Relaxed structures: amorphous In53Ga21Zn16Sn10 oxide

A learned potential made each cell by melting and quenching, and DFT then relaxed it at 0 K.

A cell of the glass, with its volume free (Ga9In21O59Sn4Zn6), relaxed in r2SCAN+rVV10:
99
Lattice="10.8008 0 0 0 10.8008 0 0 0 10.8008" pbc="T T T"
O 3.376 4.365 0.037
Ga 5.112 1.679 0.242
O 8.994 3.551 0.267
In 1.576 5.519 0.268
Zn 9.511 7.796 0.292
O 5.688 5.631 0.681
In 10.118 0.291 0.931
O 0.678 7.393 0.913
O 8.782 6.299 1.148
O 5.595 0.003 1.175
O 3.113 1.118 1.21
O 6.518 8.241 1.537
Ga 1.723 2.513 1.621
In 7.528 2.583 1.553
O 5.43 2.798 1.691
O 0.747 4.206 1.702
O 3.462 8.879 1.697
O 9.459 9.207 1.77
O 8.379 0.815 1.95
In 4.271 4.533 1.928
Zn 9.674 4.766 1.979
Sn 7.03 6.307 2.045
Ga 4.013 10.596 2.155
O 0.378 1.397 2.311
O 2.771 6.007 2.466
In 7.467 9.833 2.477
O 7.824 4.232 2.819
In 10.673 7.932 2.883
O 2.839 3.265 3.064
Ga 3.187 7.653 3.082
O 5.56 5.46 3.427
O 10.4 6.026 3.55
In 1.361 4.869 3.778
O 7.766 7.079 3.79
O 1.688 8.357 3.946
O 4.212 0.064 3.957
Ga 0.043 1.743 4.064
O 6.157 1.971 4.197
O 4.569 8.093 4.186
Sn 6.463 3.914 4.403
O 10.685 3.513 4.486
O 7.601 9.989 4.522
In 3.746 2.056 4.592
O 1.702 1.246 4.722
Zn 6.184 7.222 4.753
O 10.057 8.512 4.94
Zn 9.173 6.495 5.122
O 9.497 1.228 5.234
Ga 4.173 9.515 5.244
O 2.17 5.736 5.521
O 4.727 3.786 5.558
Ga 9.253 10.145 5.602
In 6.663 0.634 5.729
O 7.734 4.452 5.81
Sn 1.098 8.453 5.918
Zn 3.983 5.557 6.07
In 9.568 3.392 6.308
O 5.492 6.642 6.408
O 2.783 9.391 6.396
O 10.168 5.426 6.578
O 5.384 9.876 6.616
In 1.485 1.197 6.732
O 3.621 1.425 6.669
O 0.127 10.168 6.675
O 8.166 7.348 6.89
O 8.156 10.396 7.102
O 6.412 1.845 7.356
O 0.632 2.986 7.449
In 1.409 5.145 7.43
In 6.964 5.636 7.421
O 0.917 7.43 7.598
In 4.643 2.885 7.806
In 6.853 8.722 7.752
Zn 3.799 10.399 7.935
O 3.484 4.817 7.973
O 8.743 2.959 8.292
In 9.788 6.65 8.287
O 1.814 0.247 8.499
In 7.719 0.965 8.772
O 5.914 4.352 8.829
In 10.762 10.02 8.793
O 8.184 5.603 9.103
O 5.622 7.389 9.16
O 0.382 5.108 9.341
O 9.577 8.441 9.342
O 6.781 9.984 9.392
O 4.082 1.674 9.518
In 10.513 3.007 9.507
O 9.659 0.787 9.7
Ga 7.695 3.896 9.658
Sn 4.536 5.691 9.688
O 3.69 9.808 9.84
O 2.901 6.834 10.019
Ga 2.458 0.805 10.17
O 6.829 2.206 10.3
O 1.278 2.24 10.602
In 5.497 8.972 10.64
In 2.223 8.574 10.797
O 1.003 10.223 10.78

A cell of the glass, with its volume free (Ga8In22O60Sn4Zn7), relaxed in r2SCAN+rVV10:
101
Lattice="10.8709 0 0 0 10.8709 0 0 0 10.8709" pbc="T T T"
O 5.932 2.309 0.176
O 1.579 9.78 0.161
O 10.421 5.364 0.341
O 4.681 5.053 0.532
In 3.542 8.806 0.508
O 6.969 9.682 0.516
O 0.189 2.01 0.611
In 3.905 3.169 0.553
O 7.382 6.245 0.58
O 9.463 8.299 0.563
Zn 1.653 0.775 0.768
O 1.911 7.359 0.943
O 2.19 4.512 1.078
In 7.594 2.952 1.306
In 8.815 10.253 1.31
In 0.347 3.8 1.651
In 9.195 6.42 1.652
O 4.564 10.462 1.782
Zn 0.797 8.811 1.893
In 5.868 5.898 2.005
O 4.554 7.596 1.986
O 9.216 4.008 2.362
O 8.277 1.357 2.496
O 4.193 2.426 2.46
In 2.744 6.216 2.497
O 10.441 10.155 2.544
O 1.921 0.317 2.621
O 6.583 3.93 2.877
In 5.384 9.059 3.212
O 7.613 6.267 3.308
Sn 3.658 0.771 3.374
O 0.475 2.474 3.363
O 9.879 7.432 3.373
O 7.551 9.457 3.355
Ga 9.494 2.583 3.647
O 1.074 5.305 3.619
O 4.306 5.399 3.615
O 1.87 7.991 3.569
Ga 0.385 0.462 3.74
Ga 8.164 7.85 4.148
In 4.947 3.388 4.186
Ga 7.584 4.705 4.332
Ga 0.485 6.946 4.348
In 7.712 0.432 4.397
O 3.958 10.031 4.453
Zn 1.507 3.667 4.572
O 5.958 7.777 4.741
O 9.669 1.036 4.752
O 5.828 1.425 4.78
O 3.17 2.317 4.834
O 8.954 3.705 5.059
O 1.178 10.802 5.339
O 6.158 4.605 5.529
In 4.729 6.202 5.606
In 2.331 9.112 5.556
O 8.403 7.601 5.931
O 0.644 7.749 5.987
O 2.97 4.6 6.165
O 0.84 2.729 6.321
O 7.499 10.617 6.358
O 3.231 7.41 6.469
Ga 2.721 2.81 6.638
O 10.69 5.445 6.619
In 6.68 8.574 6.633
Zn 0.233 0.668 6.808
In 5.502 0.789 6.798
O 4.942 9.719 6.858
Sn 9.922 3.621 6.962
In 1.777 6.04 7.224
O 5.667 6.876 7.434
In 9.882 7.387 7.374
O 3.689 1.625 7.628
O 9.515 1.57 7.695
Zn 6.966 5.486 7.727
O 8.159 4.005 7.793
O 9.958 9.563 7.829
O 2.335 9.697 7.911
In 4.09 8.483 8.211
Sn 8.335 10.783 8.263
O 6.617 1.075 8.628
O 7.236 9.134 8.625
O 0.938 0.799 8.813
O 5.665 4.448 8.811
O 8.531 6.551 8.805
O 0.714 7.266 8.813
Ga 2.854 0.51 8.929
O 10.777 3.777 8.877
O 2.787 5.329 8.999
Zn 6.863 2.978 9.153
In 0.637 9.402 9.211
Zn 9.182 4.891 9.619
Ga 4.553 5.623 9.619
Sn 10.269 1.977 9.678
O 4.166 10.153 9.74
O 4.456 7.462 9.945
O 9.202 0.259 10.132
In 7.696 7.943 10.237
O 8.553 3.105 10.34
In 1.366 5.933 10.373
O 3.059 1.564 10.517
In 5.677 0.286 10.738

A cell of the glass, with its volume free (Ga9In21O59Sn4Zn6), relaxed in r2SCAN+rVV10:
99
Lattice="10.7589 0 0 0 10.7589 0 0 0 10.7589" pbc="T T T"
O 9.167 4.988 0.156
Ga 8.907 6.839 0.459
O 7.053 6.755 0.615
O 2.232 3.092 0.772
Ga 0.246 4.132 0.774
Sn 2.648 6.605 0.772
O 6.159 9.858 1
O 3.461 0.013 1.245
O 0.053 0.238 1.326
O 4.236 7.926 1.348
In 5.666 1.069 1.521
O 9.977 2.705 1.536
In 7.939 3.47 1.532
Ga 3.949 3.914 1.625
O 1.656 8.043 1.811
O 5.72 3.423 1.884
In 10.533 8.967 1.88
In 1.921 1.321 1.987
In 6.362 8.034 2.096
O 3.119 5.443 2.34
O 9.098 7.444 2.257
O 7.62 1.501 2.462
O 0.424 4.975 2.511
Sn 3.118 9.269 2.518
O 3.292 2.873 3.121
O 8.108 4.734 3.101
In 9.682 1.344 3.164
O 1.689 10.378 3.35
O 5.7 6.331 3.5
O 5.004 0.759 3.62
Zn 6.268 4.489 3.607
O 0.827 2.195 3.724
In 9.591 6.036 3.735
O 9.687 10.007 3.664
Sn 1.68 4.097 3.818
Zn 3.815 6.622 3.811
O 6.74 8.818 3.989
O 3.837 8.558 4.219
Zn 7.052 1.619 4.391
O 0.394 7.678 4.457
Ga 4.234 2.095 4.778
O 8.881 2.196 4.913
O 5.818 3.148 4.939
O 2.646 5.537 4.881
Ga 8.431 9.294 4.908
In 0.674 9.647 5.096
O 0.05 4.777 5.168
In 5.29 10.034 5.169
In 6.351 7.071 5.357
O 8.471 7.386 5.357
O 7.375 0.002 5.533
Zn 1.322 1.707 5.571
O 2.745 3.045 5.581
O 8.098 4.877 5.9
Ga 9.5 3.566 6.022
In 1.094 6.548 5.956
O 2.068 0.061 6.086
O 4.674 0.956 6.287
O 9.736 9.708 6.386
O 5.333 5.634 6.47
O 5.421 8.52 6.646
In 3.513 4.643 6.738
O 10.678 2.205 6.79
In 6.474 3.923 6.867
In 8.653 0.652 7.188
In 8.814 6.302 7.29
O 2.702 6.557 7.272
O 7.949 2.607 7.624
O 9.912 4.467 7.816
O 0.089 6.874 7.815
Ga 2.264 0.046 7.96
O 4.736 3.287 7.974
In 3.665 8.236 8.012
O 1.525 9.142 8.052
Ga 0.732 2.968 8.248
In 5.342 1.126 8.326
Zn 6.707 8.877 8.269
O 2.03 4.331 8.353
O 8.331 7.897 8.434
O 7.012 10.735 8.394
In 10.248 8.888 8.615
O 2.078 1.7 8.693
O 7.205 5.095 8.701
O 3.935 10.244 8.755
O 9.88 0.177 8.899
Ga 1.484 6.121 8.875
Sn 8.661 3.768 9.231
O 5.318 7.938 9.325
In 3.404 3.072 9.685
O 2.651 7.343 9.715
O 10.559 2.973 9.842
In 5.795 6.036 9.919
O 4.911 1.755 10.352
O 7.878 2.402 10.469
In 9.661 1.18 10.65
Zn 4.671 9.507 10.553
O 4.134 4.975 10.672
O 1.095 5.568 10.664
O 10.016 8.214 10.655

A cell of the glass, with its volume free (Ga9In21O59Sn4Zn6), relaxed in r2SCAN+rVV10:
99
Lattice="10.9322 0 0 0 10.9322 0 0 0 10.9322" pbc="T T T"
In 2.176 9.158 0.07
In 3.438 5.84 0.223
O 8.344 8.268 0.174
O 6.471 5.924 0.265
O 1.462 5.197 0.425
O 0.29 8.211 0.385
O 5.862 2.33 0.506
In 6.212 8.935 0.47
Ga 0.238 0.853 0.715
In 3.713 2.292 0.666
O 0.121 2.683 0.673
O 1.991 0.181 0.932
O 4.074 9.021 0.941
O 6.835 10.834 0.885
In 9.187 3.77 1.148
O 9.805 10.592 1.149
Ga 1.121 3.93 1.691
In 9.637 8.107 1.883
Ga 6.731 6.24 2.072
O 3.598 6.433 2.128
O 8.248 2.192 2.174
Sn 6.313 1.387 2.266
O 2.746 3.36 2.348
O 4.166 1.017 2.361
O 8.555 6.151 2.412
O 6.139 8.022 2.407
O 10.58 4.277 2.727
Ga 2.283 0.014 2.781
Sn 4.039 8.258 2.814
In 9.202 0.417 3.085
O 0.511 0.752 3.096
O 2.186 9.097 3.062
O 5.829 5.104 3.158
O 10.89 7.228 3.27
O 8.873 9.191 3.518
O 7.134 0.27 3.658
Zn 3.917 5.286 3.699
O 5.774 2.538 3.911
Sn 9.85 5.657 4.011
In 3.716 2.404 4.062
In 6.814 9.316 4.269
Ga 6.7 4.054 4.396
O 4.683 9.434 4.357
O 8.54 4.124 4.532
O 3.519 7.036 4.541
O 2.712 0.638 4.575
In 1.464 7.739 4.657
O 9.59 1.042 5.12
O 0.762 5.713 5.13
In 0.759 1.047 5.19
O 6.447 7.515 5.246
O 3.382 4.108 5.268
Zn 9.21 8.572 5.323
Zn 9.4 2.941 5.69
O 8.993 6.563 5.651
Ga 4.686 7.808 5.779
O 0.496 2.939 5.982
O 6.099 4.637 6.003
O 0.023 8.457 6.033
Zn 3.689 10.414 5.972
O 7.991 9.86 6.243
O 2.576 8.651 6.42
Sn 1.425 4.558 6.555
In 7.112 6.269 6.825
Ga 4.485 4.58 7.007
O 5.003 9.276 6.991
O 0.492 0.014 7.087
In 9.233 0.406 7.144
O 3.341 1.065 7.114
O 4.768 6.539 7.279
Zn 9.957 7.025 7.336
O 9.047 2.446 7.523
Ga 1.079 9.116 7.464
O 2.809 4.649 7.874
O 10.884 5.284 7.987
In 6.862 9.455 8.012
O 8.139 7.643 8.123
O 5.289 3.319 8.192
Ga 4.622 1.621 8.341
In 3.917 8.151 8.487
In 1.818 0.781 8.643
O 7.46 5.126 8.62
O 6.057 0.525 8.652
O 10.909 8.144 8.69
In 9.264 4.043 8.8
O 2.364 9.657 8.916
O 8.494 10.586 8.998
O 5.738 8.43 9.498
O 3.363 1.529 9.748
O 0.167 0.352 9.821
Zn 7.919 6.666 9.936
O 2.62 7.237 9.89
In 6.168 4.101 10.032
In 0.469 6.405 10.003
In 9.871 9.491 10.119
In 7.343 1.081 10.189
O 8.163 2.998 10.302
O 9.578 5.359 10.52
O 4.184 4.111 10.63
